Relaxed crystal structures

NaPdPS4 (I4/mcm), relaxed in r2SCAN:
{"group": "I4/mcm", "cell": {"a": 7.349, "c": 12.361}, "sites": [["Na", "4a", 0, 0, 0.25], ["Pd", "4d", 0, 0.5, 0], ["P", "4b", 0, 0.5, 0.25], ["S", "16l", 0.1496, 0.6496, 0.1415]]}

PdGe2S2 (R-3), relaxed in r2SCAN:
{"group": "R-3", "cell": {"a": 12.05, "c": 7.274}, "sites": [["Pd", "9d", 0.5, 0, 0.5], ["Ge", "18f", 0.0724, 0.7923, 0.1496], ["S", "18f", 0.1774, 0.9799, 0.3301]]}

RbPdNbS3 (Cmcm), relaxed in r2SCAN:
{"group": "Cmcm", "cell": {"a": 3.577, "b": 15.149, "c": 9.689}, "sites": [["Rb", "4c", 0, 0.7493, 0.25], ["Nb", "4a", 0, 0, 0], ["Pd", "4c", 0, 0.462, 0.25], ["S", "8f", 0, 0.3846, 0.038], ["S", "4c", 0, 0.0644, 0.25]]}

BaPdHfS3 (Cmcm), relaxed in r2SCAN:
{"group": "Cmcm", "cell": {"a": 3.865, "b": 13.644, "c": 9.788}, "sites": [["Ba", "4c", 0, 0.7457, 0.25], ["Hf", "4a", 0, 0, 0], ["Pd", "4c", 0, 0.4596, 0.25], ["S", "8f", 0, 0.3714, 0.0388], ["S", "4c", 0, 0.0699, 0.25]]}

BaPdHfS3 (Ama2), relaxed in r2SCAN:
{"group": "Ama2", "cell": {"a": 9.784, "b": 13.655, "c": 3.935}, "sites": [["Ba", "4b", 0.25, 0.2451, 0], ["Pd", "4b", 0.25, 0.453, 0.4023], ["Hf", "4a", 0, 0, 0.5483], ["S", "4b", 0.25, 0.0697, 0.4812], ["S", "8c", 0.0395, 0.373, 0.5472]]}

PdZr3S6 (P31m), relaxed in r2SCAN:
{"group": "P31m", "cell": {"a": 6.431, "c": 6.087}, "sites": [["Zr", "3c", 0.3347, 0, 0], ["Pd", "1a", 0, 0, 0.3475], ["S", "3c", 0.6486, 0, 0.2372], ["S", "1a", 0, 0, 0.76], ["S", "2b", "1/3", "2/3", 0.7614]]}

PdTi3S6 (P31m), relaxed in r2SCAN:
{"group": "P31m", "cell": {"a": 6.049, "c": 6}, "sites": [["Ti", "3c", 0.3382, 0, 0], ["Pd", "1a", 0, 0, 0.3672], ["S", "3c", 0.6425, 0, 0.2317], ["S", "1a", 0, 0, 0.7739], ["S", "2b", "1/3", "2/3", 0.7642]]}

PdZr3S6 (R-3), relaxed in r2SCAN:
{"group": "R-3", "cell": {"a": 6.342, "c": 18.01}, "sites": [["Pd", "3a", 0, 0, 0], ["Zr", "6c", 0, 0, 0.1722], ["Zr", "3b", 0, 0, 0.5], ["S", "18f", 0.3281, -0.003, 0.0848]]}
